Relaxed structures from a DFT study of Ga on Al's site next to a vacancy of N in AlN (P63mc)

They can include metastable forms and reference structures, such as a clean host or a free molecule. Learned potentials proposed many of the starting structures, and made any amorphous part.

A periodic cell (Al149GaN149, charge +1), relaxed in r2SCAN:
299
Lattice="15.5355 0 0 -7.7677 13.4541 0 0 0 14.9367" pbc="T T T"
Al 0 1.791 0
Al 3.106 1.796 0
Al 6.213 1.799 0.001
Al 9.321 1.793 0.001
Al 12.429 1.791 0.001
Al -1.554 4.475 0.004
Al 1.554 4.485 0.002
Al 4.658 4.485 0
Al 7.762 4.482 0.001
Al 10.869 4.471 0.004
Al -3.121 7.103 0.031
Al 0.003 7.173 0.01
Al 3.107 7.174 0.002
Al 6.211 7.175 0
Al 9.307 7.166 0.006
Al -1.498 9.914 0.031
Al 1.562 9.871 0.004
Al 4.663 9.867 0
Al 7.772 9.869 0.002
Al -6.215 12.551 0.002
Al -3.107 12.573 0.006
Al 0.009 12.568 0.004
Al 3.11 12.558 0.001
Al 6.216 12.556 -0.001
N 0 1.793 1.899
N 3.107 1.793 1.899
N 6.214 1.794 1.9
N 9.321 1.794 1.9
N 12.428 1.795 1.9
N -1.555 4.489 1.9
N 1.552 4.486 1.9
N 4.659 4.485 1.9
N 7.767 4.484 1.9
N 10.875 4.488 1.9
N -3.107 7.182 1.898
N -0.002 7.176 1.904
N 3.105 7.176 1.9
N 6.214 7.175 1.899
N 9.321 7.174 1.901
N -4.644 9.856 1.938
N -1.56 9.862 1.898
N 1.549 9.865 1.9
N 4.661 9.866 1.899
N 7.774 9.864 1.899
N -6.209 12.552 1.899
N -3.106 12.557 1.901
N -0.003 12.554 1.9
N 3.106 12.556 1.9
N 6.216 12.555 1.899
Al 1.554 0.896 2.489
Al 4.66 0.902 2.493
Al 7.767 0.899 2.492
Al 10.875 0.896 2.491
Al 13.982 0.896 2.49
Al 0.001 3.586 2.491
Al 3.106 3.588 2.49
Al 6.212 3.588 2.491
Al 9.318 3.586 2.492
Al 12.428 3.585 2.493
Al -1.545 6.273 2.502
Al 1.557 6.276 2.494
Al 4.66 6.278 2.49
Al 7.763 6.276 2.493
Al 10.864 6.275 2.502
Al -3.102 8.966 2.52
Al 0.008 8.964 2.502
Al 3.109 8.969 2.492
Al 6.214 8.969 2.489
Al 9.318 8.964 2.497
Al -4.658 11.665 2.497
Al -1.556 11.671 2.502
Al 1.555 11.661 2.493
Al 4.661 11.66 2.49
Al 7.769 11.659 2.491
N 1.553 0.896 4.388
N 4.66 0.896 4.391
N 7.767 0.896 4.39
N 10.874 0.897 4.39
N 13.981 0.897 4.389
N -0.002 3.588 4.39
N 3.105 3.588 4.389
N 6.213 3.588 4.39
N 9.321 3.588 4.39
N 12.428 3.588 4.391
N -1.556 6.28 4.395
N 1.551 6.28 4.392
N 4.659 6.279 4.389
N 7.768 6.279 4.391
N 10.877 6.28 4.395
N -3.102 8.966 4.407
N -0.003 8.97 4.395
N 3.105 8.97 4.39
N 6.214 8.97 4.388
N 9.323 8.969 4.395
N -4.66 11.658 4.395
N -1.554 11.656 4.395
N 1.552 11.66 4.391
N 4.66 11.66 4.389
N 7.768 11.659 4.389
Al -0.001 1.793 4.979
Al 3.105 1.795 4.979
Al 6.214 1.795 4.98
Al 9.321 1.793 4.98
Al 12.428 1.792 4.98
Al -1.554 4.481 4.984
Al 1.553 4.484 4.981
Al 4.659 4.485 4.979
Al 7.766 4.484 4.98
Al 10.874 4.482 4.983
Al -3.107 7.172 4.996
Al 0.001 7.174 4.987
Al 3.107 7.176 4.981
Al 6.212 7.176 4.979
Al 9.318 7.174 4.984
Al -4.662 9.866 4.988
Al -1.551 9.867 4.996
Al 1.556 9.868 4.984
Al 4.66 9.867 4.979
Al 7.765 9.867 4.98
Al -6.217 12.558 4.98
Al -3.108 12.559 4.984
Al 0.002 12.559 4.983
Al 3.108 12.558 4.98
Al 6.213 12.557 4.979
N -0.002 1.795 6.879
N 3.105 1.794 6.879
N 6.213 1.794 6.879
N 9.32 1.794 6.88
N 12.427 1.794 6.88
N -1.555 4.485 6.883
N 1.551 4.485 6.881
N 4.659 4.485 6.879
N 7.767 4.484 6.879
N 10.874 4.484 6.882
N -3.108 7.176 6.895
N -0.002 7.176 6.886
N 3.105 7.176 6.881
N 6.212 7.176 6.879
N 9.32 7.174 6.883
N -4.661 9.866 6.89
N -1.555 9.866 6.895
N 1.552 9.866 6.883
N 4.659 9.867 6.879
N 7.766 9.867 6.88
N -6.216 12.558 6.88
N -3.107 12.558 6.883
N -0.001 12.557 6.882
N 3.106 12.557 6.88
N 6.213 12.558 6.879
Al 1.552 0.899 7.467
Al 4.659 0.901 7.468
Al 7.767 0.899 7.469
Al 10.874 0.897 7.469
Al 13.981 0.897 7.468
Al 0 3.587 7.47
Al 3.106 3.588 7.468
Al 6.212 3.588 7.468
Al 9.319 3.587 7.469
Al 12.427 3.586 7.47
Al -1.552 6.275 7.473
Al 1.555 6.277 7.47
Al 4.659 6.278 7.468
Al 7.763 6.277 7.468
Al 10.87 6.275 7.471
Al -3.109 8.97 7.476
Al 0.003 8.969 7.474
Al 3.107 8.969 7.47
Al 6.211 8.969 7.467
Al 9.315 8.968 7.467
Al -4.664 11.665 7.467
Al -1.553 11.665 7.471
Al 1.554 11.661 7.471
Al 4.66 11.66 7.468
Al 7.765 11.661 7.467
N 1.552 0.899 9.368
N 4.659 0.9 9.368
N 7.766 0.898 9.37
N 10.873 0.897 9.37
N 13.981 0.897 9.369
N -0.002 3.589 9.371
N 3.105 3.589 9.369
N 6.212 3.589 9.368
N 9.319 3.588 9.37
N 12.427 3.588 9.372
N -1.555 6.278 9.377
N 1.551 6.279 9.371
N 4.658 6.279 9.369
N 7.763 6.278 9.368
N 10.872 6.277 9.374
N -3.11 8.97 9.392
N -0.001 8.97 9.377
N 3.105 8.97 9.371
N 6.21 8.969 9.368
N 9.315 8.968 9.369
N -4.663 11.665 9.369
N -1.554 11.663 9.374
N 1.552 11.661 9.372
N 4.659 11.66 9.369
N 7.765 11.661 9.367
Al -3.111 7.164 9.943
Al -4.678 9.876 9.934
Al -1.546 9.874 9.943
Al -0.002 1.794 9.957
Al 3.105 1.797 9.956
Al 6.213 1.797 9.956
Al 9.32 1.794 9.957
Al 12.427 1.792 9.958
Al -1.554 4.48 9.959
Al 1.553 4.484 9.958
Al 4.658 4.485 9.957
Al 7.764 4.484 9.956
Al 10.871 4.479 9.958
Al 0.002 7.174 9.958
Al 3.107 7.175 9.958
Al 6.21 7.175 9.956
Al 9.313 7.172 9.952
Al 1.557 9.869 9.959
Al 4.659 9.867 9.957
Al 7.759 9.868 9.953
Al -6.221 12.563 9.953
Al -3.109 12.565 9.952
Al 0.003 12.562 9.958
Al 3.108 12.558 9.958
Al 6.212 12.558 9.957
N -0.002 1.795 11.859
N 3.105 1.795 11.857
N 6.213 1.795 11.857
N 9.321 1.794 11.858
N 12.427 1.794 11.859
N -1.557 4.489 11.863
N 1.551 4.486 11.859
N 4.658 4.485 11.858
N 7.766 4.484 11.857
N 10.873 4.485 11.86
N -3.113 7.178 11.872
N -0.004 7.177 11.862
N 3.104 7.176 11.859
N 6.211 7.176 11.857
N 9.318 7.173 11.852
N -4.674 9.873 11.854
N -1.559 9.87 11.872
N 1.548 9.867 11.863
N 4.658 9.867 11.859
N 7.764 9.867 11.854
N -6.217 12.559 11.854
N -3.107 12.561 11.852
N -0.002 12.557 11.86
N 3.105 12.557 11.859
N 6.213 12.557 11.858
Al -3.123 8.978 12.297
Al 1.551 0.899 12.446
Al 4.659 0.904 12.444
Al 7.767 0.901 12.445
Al 10.874 0.897 12.447
Al 13.981 0.896 12.447
Al 0 3.587 12.446
Al 3.105 3.589 12.446
Al 6.211 3.589 12.446
Al 9.317 3.586 12.445
Al 12.426 3.585 12.447
Al -1.548 6.276 12.443
Al 1.555 6.277 12.447
Al 4.658 6.278 12.446
Al 7.76 6.276 12.444
Al 10.858 6.272 12.441
Al 0.005 8.965 12.443
Al 3.107 8.969 12.446
Al 6.211 8.969 12.446
Al 9.305 8.962 12.435
Al -4.663 11.677 12.435
Al -1.557 11.677 12.441
Al 1.554 11.663 12.447
Al 4.66 11.661 12.447
Al 7.765 11.661 12.445
N 1.556 0.892 14.347
N 4.662 0.901 14.345
N 7.765 0.898 14.346
N 10.874 0.897 14.347
N 13.982 0.896 14.347
N -0.002 3.591 14.347
N 3.104 3.589 14.347
N 6.212 3.589 14.346
N 9.319 3.589 14.346
N 12.427 3.591 14.349
N -1.563 6.295 14.347
N 1.546 6.282 14.348
N 4.658 6.279 14.347
N 7.765 6.275 14.345
N 10.871 6.282 14.344
N 9.315 8.944 14.328
N -0.019 8.968 14.347
N 3.103 8.969 14.347
N 6.219 8.969 14.347
N -4.643 11.678 14.328
N -1.56 11.661 14.344
N 1.55 11.659 14.349
N 4.661 11.659 14.347
N 7.772 11.657 14.345
Ga -4.579 9.819 14.914

A periodic cell (Al149GaN149, net moment 1 μB), relaxed in r2SCAN:
299
Lattice="15.5355 0 0 -7.7677 13.4541 0 0 0 14.9367" pbc="T T T"
Al -0.002 1.793 0.003
Al 3.107 1.789 0.002
Al 6.213 1.792 0.001
Al 9.319 1.795 -0.001
Al 12.424 1.796 0.001
Al -1.55 4.474 0.004
Al 1.557 4.481 0
Al 4.663 4.483 0.001
Al 7.769 4.487 0.001
Al 3.112 7.175 0
Al 6.218 7.178 0.002
Al 9.323 7.188 0.006
Ga -4.594 9.826 0.047
Al 1.566 9.869 0.004
Al 4.66 9.869 0.003
Al 7.759 9.875 0.012
Al -3.117 12.549 0.006
Al -6.225 12.56 0.011
Al 3.103 12.56 0
Al 6.208 12.561 0.004
N -0.006 1.799 1.903
N 3.105 1.794 1.903
N 6.212 1.794 1.901
N 9.318 1.796 1.899
N 12.423 1.799 1.901
N -1.556 4.488 1.902
N 1.553 4.484 1.901
N 4.661 4.485 1.901
N 7.767 4.486 1.901
N 10.875 4.497 1.895
N -3.104 7.201 1.868
N 0.003 7.174 1.895
N 3.107 7.176 1.901
N 6.213 7.178 1.903
N 9.317 7.184 1.905
N -1.574 9.85 1.867
N 1.549 9.867 1.902
N 4.653 9.869 1.903
N 7.752 9.872 1.911
N -6.227 12.568 1.911
N -3.116 12.557 1.905
N -0.011 12.55 1.895
N 3.101 12.56 1.901
N 6.207 12.561 1.905
N -4.701 9.89 2.033
Al 1.547 0.904 2.495
Al 4.659 0.897 2.491
Al 7.764 0.894 2.486
Al 10.871 0.899 2.49
Al 13.977 0.901 2.492
Al -0.002 3.591 2.491
Al 3.107 3.588 2.49
Al 6.214 3.588 2.49
Al 9.321 3.593 2.486
Al 12.425 3.593 2.489
Al -1.555 6.286 2.477
Al 1.555 6.278 2.488
Al 4.661 6.279 2.49
Al 7.766 6.28 2.491
Al 10.875 6.294 2.478
Al -3.128 8.982 2.498
Al -0.007 8.967 2.477
Al 3.103 8.969 2.491
Al 6.205 8.972 2.495
Al 9.292 8.973 2.521
Al -4.678 11.684 2.521
Al -1.567 11.652 2.478
Al 1.548 11.661 2.489
Al 4.655 11.663 2.492
Al 7.761 11.664 2.5
N 1.549 0.903 4.396
N 4.66 0.899 4.392
N 7.766 0.896 4.387
N 10.872 0.899 4.389
N 13.978 0.9 4.392
N -0.002 3.591 4.391
N 3.106 3.589 4.391
N 6.214 3.588 4.39
N 9.321 3.59 4.387
N 12.426 3.59 4.388
N -1.559 6.282 4.38
N 1.552 6.28 4.388
N 4.659 6.279 4.391
N 7.766 6.278 4.392
N 10.877 6.285 4.383
N -3.106 8.969 4.399
N -0.006 8.972 4.38
N 3.103 8.97 4.391
N 6.207 8.971 4.396
N 9.303 8.965 4.417
N -4.666 11.678 4.417
N -1.558 11.655 4.382
N 1.55 11.662 4.388
N 4.656 11.662 4.392
N 7.763 11.663 4.401
Al -0.004 1.798 4.982
Al 3.106 1.795 4.982
Al 6.213 1.795 4.979
Al 9.319 1.795 4.977
Al 12.425 1.796 4.979
Al -1.556 4.488 4.975
Al 1.553 4.486 4.979
Al 4.66 4.485 4.98
Al 7.767 4.485 4.979
Al 10.874 4.489 4.975
Al -3.108 7.178 4.982
Al -0.003 7.177 4.971
Al 3.106 7.176 4.979
Al 6.212 7.176 4.982
Al 9.318 7.174 4.986
Al -4.668 9.871 4.972
Al -1.556 9.866 4.982
Al 1.549 9.867 4.974
Al 4.655 9.868 4.982
Al 7.757 9.869 4.994
Al -6.222 12.565 4.994
Al -3.107 12.561 4.986
Al -0.004 12.556 4.975
Al 3.103 12.559 4.979
Al 6.209 12.56 4.983
N -0.002 1.795 6.882
N 3.107 1.794 6.882
N 6.214 1.794 6.879
N 9.32 1.795 6.878
N 12.427 1.795 6.88
N -1.554 4.485 6.876
N 1.554 4.485 6.879
N 4.661 4.485 6.88
N 7.767 4.485 6.879
N 10.874 4.485 6.876
N -3.107 7.174 6.882
N 0 7.176 6.873
N 3.107 7.176 6.879
N 6.214 7.176 6.882
N 9.321 7.174 6.886
N -4.661 9.867 6.879
N -1.552 9.867 6.882
N 1.553 9.867 6.875
N 4.659 9.867 6.882
N 7.764 9.868 6.892
N -6.217 12.559 6.892
N -3.106 12.558 6.886
N -0.001 12.558 6.876
N 3.105 12.558 6.88
N 6.211 12.559 6.883
Al 1.553 0.899 7.474
Al 4.661 0.898 7.471
Al 7.767 0.897 7.467
Al 10.873 0.898 7.468
Al 13.98 0.898 7.471
Al 0 3.588 7.468
Al 3.107 3.588 7.47
Al 6.214 3.588 7.469
Al 9.321 3.588 7.467
Al 12.428 3.589 7.466
Al -1.551 6.277 7.465
Al 1.554 6.278 7.467
Al 4.661 6.278 7.47
Al 7.766 6.278 7.471
Al 10.873 6.277 7.468
Al -3.109 8.971 7.465
Al 0.002 8.968 7.465
Al 3.106 8.97 7.468
Al 6.212 8.969 7.474
Al 9.323 8.971 7.471
Al -4.661 11.658 7.471
Al -1.552 11.663 7.468
Al 1.552 11.66 7.466
Al 4.659 11.661 7.471
Al 7.764 11.662 7.476
N 1.555 0.896 9.373
N 4.661 0.897 9.37
N 7.768 0.897 9.368
N 10.874 0.897 9.369
N 13.982 0.897 9.371
N 0.002 3.586 9.368
N 3.109 3.587 9.37
N 6.215 3.587 9.37
N 9.322 3.588 9.368
N 12.429 3.588 9.367
N -1.548 6.275 9.364
N 1.556 6.277 9.367
N 4.662 6.278 9.37
N 7.768 6.278 9.37
N 10.874 6.276 9.366
N -3.101 8.966 9.368
N 0.006 8.966 9.364
N 3.109 8.969 9.368
N 6.216 8.969 9.373
N 9.329 8.971 9.376
N -4.658 11.652 9.376
N -1.551 11.663 9.366
N 1.554 11.66 9.367
N 4.661 11.661 9.371
N 7.767 11.661 9.373
Al -3.104 7.168 9.94
Al -1.545 9.868 9.94
Al 0.001 1.792 9.96
Al 3.108 1.793 9.961
Al 6.214 1.794 9.959
Al 9.321 1.794 9.958
Al 12.429 1.794 9.958
Al -1.551 4.482 9.957
Al 1.555 4.483 9.958
Al 4.662 4.484 9.96
Al 7.768 4.485 9.959
Al 10.875 4.483 9.957
Al 0.004 7.173 9.956
Al 3.109 7.175 9.958
Al 6.215 7.176 9.961
Al 9.321 7.175 9.957
Al -4.649 9.86 9.971
Al 1.557 9.866 9.957
Al 4.663 9.867 9.96
Al 7.771 9.867 9.961
Al -6.213 12.554 9.961
Al -3.107 12.557 9.957
Al 0.002 12.558 9.957
Al 3.108 12.557 9.958
Al 6.214 12.557 9.962
N -3.102 7.153 11.842
N -1.531 9.874 11.841
N 0.002 1.79 11.859
N 3.108 1.791 11.861
N 6.215 1.793 11.859
N 9.321 1.794 11.86
N 12.428 1.794 11.858
N -1.549 4.481 11.857
N 1.556 4.482 11.858
N 4.662 4.484 11.86
N 7.769 4.485 11.859
N 10.876 4.483 11.858
N 0.005 7.173 11.855
N 3.111 7.175 11.858
N 6.217 7.176 11.861
N 9.323 7.175 11.854
N -4.622 9.844 11.892
N 1.56 9.865 11.856
N 4.665 9.867 11.859
N 7.776 9.867 11.858
N -6.21 12.549 11.858
N -3.105 12.556 11.854
N 0.002 12.558 11.858
N 3.107 12.557 11.858
N 6.215 12.557 11.861
Al 7.768 0.896 12.448
Al 10.875 0.897 12.447
Al 13.982 0.896 12.449
Al 0.003 3.583 12.448
Al 3.11 3.585 12.449
Al 6.216 3.587 12.449
Al 9.322 3.588 12.448
Al 12.431 3.587 12.446
Al -1.543 6.273 12.449
Al 1.56 6.275 12.447
Al 4.665 6.278 12.449
Al 10.873 6.278 12.436
Al -3.045 8.934 12.43
Al 0.011 8.963 12.449
Al 3.113 8.969 12.448
Al -1.554 11.663 12.436
Al 1.555 11.658 12.446
Al 4.662 11.661 12.449
Al 1.555 0.89 12.451
Al 4.661 0.894 12.45
Al 7.771 6.28 12.45
Al 6.221 8.971 12.451
Al 9.328 8.967 12.459
Al -4.655 11.656 12.459
Al 7.77 11.659 12.453
N 7.764 0.888 14.349
N 10.872 0.899 14.347
N 0.003 3.584 14.348
N 3.111 3.584 14.349
N 6.218 3.586 14.349
N 9.327 3.596 14.349
N 12.428 3.59 14.346
N -1.535 6.257 14.347
N 1.562 6.273 14.346
N 4.666 6.277 14.349
N 10.894 6.313 14.336
N 0.03 8.964 14.347
N 3.113 8.969 14.348
N 9.274 8.959 14.342
N -1.573 11.626 14.336
N -4.675 11.705 14.343
N 1.551 11.659 14.346
N 4.656 11.663 14.35
N 1.549 0.9 14.351
N 4.664 0.892 14.35
N 13.978 0.9 14.35
N 7.773 6.277 14.35
N 6.209 8.972 14.351
N 7.759 11.665 14.353
Al 10.884 4.501 14.933
Al -3.072 7.217 14.896
Al 0.011 7.17 14.932
Al -1.57 9.815 14.895
Al -0.009 12.541 14.933

A periodic cell (Al149GaN149, charge -1), relaxed in r2SCAN:
299
Lattice="15.5355 0 0 -7.7677 13.4541 0 0 0 14.9367" pbc="T T T"
Al 0.002 1.797 0.006
Al 3.112 1.809 0.005
Al 6.215 1.812 0.011
Al 9.322 1.797 0.004
Al 12.429 1.795 0.002
Al -1.55 4.486 0.006
Al 1.562 4.491 -0.001
Al 10.875 4.488 -0.001
Al -3.101 7.177 0.002
Al 0.015 7.174 0.005
Al -1.547 9.867 0.006
Al 1.569 9.859 0.011
Al -6.211 12.563 0.002
Al -3.104 12.564 0.006
Al 0.003 12.56 0.009
Al 3.11 12.557 0.004
Al 6.216 12.558 -0.001
N 6.377 7.271 1.733
N -0.001 1.797 1.905
N 3.109 1.805 1.904
N 6.217 1.814 1.915
N 9.323 1.797 1.903
N 12.428 1.795 1.902
N -1.552 4.484 1.905
N 1.555 4.487 1.899
N 4.663 4.475 1.867
N 7.768 4.491 1.89
N 10.877 4.485 1.9
N -3.094 7.177 1.902
N 0.01 7.172 1.904
N 3.099 7.184 1.867
N 9.356 7.18 1.89
N -4.65 9.873 1.898
N -1.544 9.868 1.906
N 1.572 9.861 1.915
N 4.665 9.865 1.89
N 7.788 9.896 1.89
N -6.207 12.569 1.902
N -3.101 12.566 1.906
N 0.005 12.561 1.91
N 3.11 12.558 1.903
N 6.215 12.56 1.9
Al 1.559 0.908 2.492
Al 4.662 0.913 2.494
Al 7.764 0.907 2.495
Al 10.873 0.897 2.491
Al 13.982 0.898 2.491
Al 0.009 3.594 2.495
Al 3.125 3.614 2.491
Al 6.193 3.628 2.509
Al 9.313 3.595 2.487
Al 12.429 3.589 2.491
Al -1.541 6.279 2.492
Al 1.585 6.283 2.491
Al 7.78 6.296 2.459
Al 10.886 6.281 2.488
Al 3.131 8.932 2.509
Al -3.1 8.971 2.489
Al 0.014 8.965 2.494
Al 6.235 8.973 2.459
Al 9.326 8.973 2.477
Al -4.657 11.667 2.489
Al -1.55 11.663 2.494
Al 1.56 11.653 2.495
Al 4.663 11.651 2.487
Al 7.775 11.671 2.488
Ga 4.814 6.368 2.611
N 1.551 0.899 4.393
N 4.657 0.904 4.395
N 7.755 0.91 4.395
N 10.868 0.894 4.392
N 13.977 0.894 4.391
N -0.001 3.588 4.398
N 3.102 3.594 4.393
N 9.305 3.591 4.389
N 12.422 3.587 4.391
N 6.153 3.651 4.421
N -1.554 6.277 4.393
N 1.555 6.273 4.393
N 7.757 6.278 4.37
N 10.87 6.28 4.389
N 3.131 8.887 4.421
N -3.105 8.97 4.39
N 0.003 8.965 4.395
N 6.207 8.962 4.37
N 9.321 8.97 4.38
N 1.558 11.644 4.395
N 4.655 11.646 4.389
N -4.66 11.663 4.39
N -1.554 11.661 4.393
N 7.765 11.657 4.389
Al 6.105 7.114 4.858
Al -0.003 1.794 4.98
Al 3.106 1.804 4.983
Al 6.194 1.829 4.985
Al 9.314 1.798 4.979
Al 12.423 1.792 4.979
Al -1.556 4.484 4.98
Al 1.561 4.49 4.994
Al 7.743 4.497 4.978
Al 10.864 4.486 4.975
Al -3.11 7.175 4.977
Al 0.007 7.171 4.983
Al 9.302 7.176 4.968
Al 1.573 9.833 4.985
Al 4.659 9.84 4.978
Al -4.663 9.866 4.973
Al -1.549 9.865 4.98
Al 7.758 9.851 4.968
Al 3.106 12.55 4.979
Al 6.209 12.549 4.975
Al -6.217 12.556 4.977
Al -3.107 12.563 4.98
Al 0 12.558 4.978
Al 4.57 4.584 5.102
Al 3.147 7.049 5.102
N 6.194 7.165 6.823
N -0.007 1.789 6.882
N 3.093 1.778 6.885
N 6.215 1.78 6.883
N 9.319 1.792 6.88
N 12.424 1.792 6.88
N -1.562 4.482 6.882
N 1.544 4.48 6.899
N 7.76 4.477 6.88
N 10.87 4.483 6.875
N -3.118 7.175 6.878
N -0.022 7.172 6.885
N 9.311 7.173 6.869
N -4.665 9.865 6.874
N -1.558 9.866 6.881
N 1.541 9.876 6.883
N 4.65 9.865 6.88
N 7.76 9.861 6.869
N -6.221 12.55 6.878
N -3.111 12.555 6.881
N -0.003 12.556 6.878
N 3.103 12.557 6.88
N 6.209 12.555 6.875
N 4.652 4.4 6.993
N 3.029 7.212 6.993
Al 4.621 6.257 7.383
Al 7.743 6.28 7.439
Al 6.202 8.948 7.439
Al 1.544 0.887 7.47
Al 4.656 0.896 7.471
Al 7.766 0.892 7.468
Al 10.871 0.895 7.469
Al 13.976 0.893 7.468
Al -0.01 3.583 7.473
Al 3.083 3.559 7.509
Al 6.221 3.562 7.495
Al 9.316 3.588 7.464
Al 12.421 3.586 7.468
Al -1.568 6.277 7.47
Al 1.516 6.274 7.509
Al 10.863 6.278 7.46
Al -3.112 8.969 7.466
Al -0.004 8.967 7.471
Al 3.087 8.989 7.495
Al 9.313 8.966 7.455
Al -4.665 11.658 7.466
Al -1.556 11.66 7.469
Al 1.547 11.662 7.468
Al 4.657 11.657 7.464
Al 7.76 11.652 7.46
N 4.654 6.276 9.337
N 7.762 6.277 9.347
N 6.21 8.967 9.347
N 1.547 0.891 9.372
N 4.657 0.894 9.373
N 7.767 0.893 9.37
N 10.872 0.896 9.369
N 13.977 0.895 9.368
N -0.012 3.582 9.374
N 3.084 3.573 9.399
N 6.226 3.573 9.388
N 9.324 3.585 9.364
N 12.424 3.586 9.368
N -1.563 6.277 9.372
N 1.528 6.267 9.399
N 10.871 6.277 9.36
N -3.11 8.969 9.367
N -0.005 8.969 9.373
N 3.099 8.989 9.388
N 9.321 8.97 9.354
N -4.663 11.659 9.367
N -1.556 11.66 9.371
N 1.549 11.663 9.37
N 4.658 11.665 9.364
N 7.764 11.66 9.36
Al 4.657 4.485 9.927
Al 7.769 4.484 9.947
Al 3.105 7.174 9.927
Al 6.2 7.168 9.928
Al 9.315 7.175 9.938
Al 4.66 9.87 9.947
Al 7.764 9.862 9.938
Al -0.005 1.79 9.961
Al 3.101 1.784 9.971
Al 6.214 1.787 9.967
Al 9.318 1.793 9.958
Al 12.425 1.793 9.959
Al -1.56 4.484 9.961
Al 1.539 4.477 9.976
Al 10.871 4.485 9.954
Al -3.114 7.175 9.957
Al -0.012 7.177 9.971
Al -4.664 9.865 9.954
Al -1.557 9.866 9.96
Al 1.547 9.871 9.967
Al -6.219 12.553 9.957
Al -3.11 12.556 9.96
Al -0.002 12.557 9.963
Al 3.104 12.556 9.958
Al 6.212 12.556 9.954
N 4.66 4.483 11.835
N 7.774 4.481 11.841
N 3.105 7.178 11.835
N 6.219 7.179 11.831
N 9.329 7.18 11.835
N 4.66 9.875 11.841
N 7.775 9.872 11.835
N -0.001 1.793 11.862
N 3.107 1.788 11.867
N 6.214 1.788 11.863
N 9.32 1.793 11.859
N 12.427 1.794 11.86
N -1.556 4.485 11.862
N 1.547 4.482 11.868
N 10.875 4.485 11.855
N -3.106 7.177 11.857
N -0.006 7.18 11.867
N -4.659 9.869 11.854
N -1.554 9.868 11.862
N 1.548 9.871 11.863
N -6.213 12.558 11.857
N -3.106 12.557 11.862
N 0 12.558 11.864
N 3.105 12.558 11.859
N 6.214 12.559 11.855
Al 10.873 0.897 12.45
Al 13.981 0.897 12.45
Al 3.111 3.591 12.441
Al 6.213 3.592 12.433
Al 9.321 3.589 12.445
Al 12.427 3.589 12.45
Al 1.558 6.282 12.441
Al 4.661 6.28 12.416
Al 7.777 6.276 12.412
Al 10.874 6.281 12.442
Al -3.107 8.97 12.448
Al 3.11 8.968 12.433
Al 6.216 8.98 12.412
Al 9.321 8.97 12.436
Al -4.661 11.661 12.448
Al 4.661 11.66 12.445
Al 7.769 11.66 12.442
Al 1.553 0.898 12.453
Al 4.662 0.898 12.457
Al 7.766 0.898 12.456
Al -0.001 3.588 12.455
Al -1.554 6.28 12.453
Al 0.001 8.972 12.457
Al -1.553 11.661 12.453
Al 1.553 11.66 12.456
N 10.875 0.898 14.35
N 13.983 0.9 14.35
N 3.112 3.595 14.337
N 6.219 3.594 14.33
N 9.326 3.587 14.345
N 12.43 3.589 14.35
N 1.561 6.28 14.337
N 4.676 6.289 14.305
N 7.798 6.268 14.293
N 10.884 6.28 14.341
N -3.102 8.972 14.349
N 3.114 8.972 14.33
N 6.219 9.002 14.293
N 9.326 8.973 14.337
N -4.657 11.665 14.349
N 4.661 11.666 14.345
N 7.773 11.669 14.341
N 1.557 0.903 14.352
N 4.665 0.902 14.356
N 7.767 0.9 14.356
N 0.001 3.589 14.353
N -1.547 6.28 14.352
N 0.006 8.972 14.356
N -1.551 11.663 14.354
N 1.555 11.66 14.356
Al 6.246 7.195 14.848
Al 4.668 4.508 14.93
Al 7.767 4.492 14.924
Al 3.13 7.172 14.93
Al 9.324 7.176 14.927
Al -4.658 9.869 14.935
Al 4.665 9.863 14.924
Al 7.768 9.87 14.927
